Relaxed surfaces of CuAl (P2/m)

Miller indices refer to the conventional cell with roughly a = 4.5 Å, b = 2.7 Å, c = 10.9 Å, beta = 99.0°. A slab's termination, or an adsorbate's site, needn't be the most stable one. Unless it was free, the lattice is the bulk crystal's, which may come from another functional.

A (001) slab with Cl added as an adsorbate (20 Al, 1 Cl and 20 Cu atoms), relaxed in r2SCAN with the first 24 atoms held:
41
Lattice="5.4617 4.4641 0 -5.4617 4.4641 0 0 0 22.6833" pbc="T T F"
Al -1.365 2.307 5.724
Al 1.365 2.307 5.724
Al -1.365 6.771 5.724
Al 1.365 6.771 5.724
Cu 0 0.041 5.831
Cu -2.731 4.505 5.831
Cu 0 4.505 5.831
Cu 2.731 4.505 5.831
Al -4.096 5.024 7.924
Al -1.365 5.024 7.924
Al 1.365 5.024 7.924
Al 4.096 5.024 7.924
Cu -2.731 2.832 7.982
Cu 0 2.832 7.982
Cu 2.731 2.832 7.982
Cu 0 7.296 7.982
Cu 0 0.045 10.081
Al -1.365 2.329 10.104
Al 1.365 2.329 10.104
Cu -2.731 4.51 10.081
Cu 0 4.51 10.081
Cu 2.731 4.51 10.081
Al -1.365 6.793 10.104
Al 1.365 6.793 10.104
Cu -2.735 2.828 12.212
Cu 0.006 2.826 12.221
Cu 2.724 2.826 12.221
Al -1.371 5.007 12.237
Al 1.365 5.019 12.236
Al 4.102 5.007 12.237
Cu 0.005 7.293 12.212
Al -4.096 5.044 12.283
Cu -0.003 0.033 14.336
Cu -2.727 4.497 14.336
Cu 0.02 4.467 14.315
Cu 2.711 4.467 14.315
Al -1.364 2.275 14.433
Al -1.367 6.739 14.433
Al 1.365 6.752 14.465
Al 1.365 2.217 15.032
Cl 1.365 2.395 17.172

A (001) slab with Cl added as an adsorbate (20 Al, 1 Cl and 20 Cu atoms), relaxed in r2SCAN with the first 24 atoms held:
41
Lattice="5.4617 4.4641 0 -5.4617 4.4641 0 0 0 22.6833" pbc="T T F"
Al -1.365 2.3 5.717
Al 1.365 2.3 5.717
Al -1.365 6.764 5.717
Al 1.365 6.764 5.717
Cu 0 0.036 5.831
Cu -2.731 4.501 5.831
Cu 0 4.501 5.831
Cu 2.731 4.501 5.831
Al -4.096 5.016 7.927
Al -1.365 5.016 7.927
Al 1.365 5.016 7.927
Al 4.096 5.016 7.927
Cu -2.731 2.83 7.969
Cu 0 2.83 7.969
Cu 2.731 2.83 7.969
Cu 0 7.294 7.969
Cu 0 0.045 10.102
Al -1.365 2.329 10.08
Al 1.365 2.329 10.08
Cu -2.731 4.51 10.102
Cu 0 4.51 10.102
Cu 2.731 4.51 10.102
Al -1.365 6.793 10.08
Al 1.365 6.793 10.08
Cu -2.736 2.833 12.198
Cu 0 2.833 12.196
Cu 2.731 2.833 12.196
Al -1.37 5.017 12.245
Al 1.365 5.026 12.24
Al 4.101 5.017 12.245
Cu 0.006 7.298 12.198
Al -4.096 5.061 12.295
Cu -0.005 0.039 14.34
Cu -2.726 4.503 14.34
Cu 0.028 4.463 14.322
Cu 2.703 4.463 14.322
Al -1.359 2.286 14.425
Al -1.371 6.75 14.425
Al 1.365 6.762 14.455
Al 1.365 2.23 15.061
Cl 1.365 2.32 17.202

A (001) slab (20 Al and 20 Cu atoms), relaxed in r2SCAN with the first 24 atoms held:
40
Lattice="5.4617 4.4641 0 -5.4617 4.4641 0 0 0 22.6833" pbc="T T F"
Al -1.365 2.307 5.724
Al 1.365 2.307 5.724
Al -1.365 6.771 5.724
Al 1.365 6.771 5.724
Cu 0 0.041 5.831
Cu -2.731 4.505 5.831
Cu 0 4.505 5.831
Cu 2.731 4.505 5.831
Al -4.096 5.024 7.924
Al -1.365 5.024 7.924
Al 1.365 5.024 7.924
Al 4.096 5.024 7.924
Cu -2.731 2.832 7.982
Cu 0 2.832 7.982
Cu 2.731 2.832 7.982
Cu 0 7.296 7.982
Cu 0 0.045 10.081
Al -1.365 2.329 10.104
Al 1.365 2.329 10.104
Cu -2.731 4.51 10.081
Cu 0 4.51 10.081
Cu 2.731 4.51 10.081
Al -1.365 6.793 10.104
Al 1.365 6.793 10.104
Cu -2.732 2.824 12.213
Cu 0 2.827 12.214
Cu 2.731 2.827 12.214
Al -4.096 5.014 12.248
Al 1.365 5.013 12.246
Cu 0.001 7.288 12.213
Al -1.366 5.012 12.251
Al 4.096 5.012 12.251
Cu 0.001 0.032 14.349
Cu -2.732 4.496 14.349
Cu 0.002 4.499 14.353
Cu 2.729 4.499 14.353
Al -1.365 2.298 14.467
Al 1.365 2.294 14.47
Al -1.366 6.762 14.467
Al 1.365 6.762 14.472
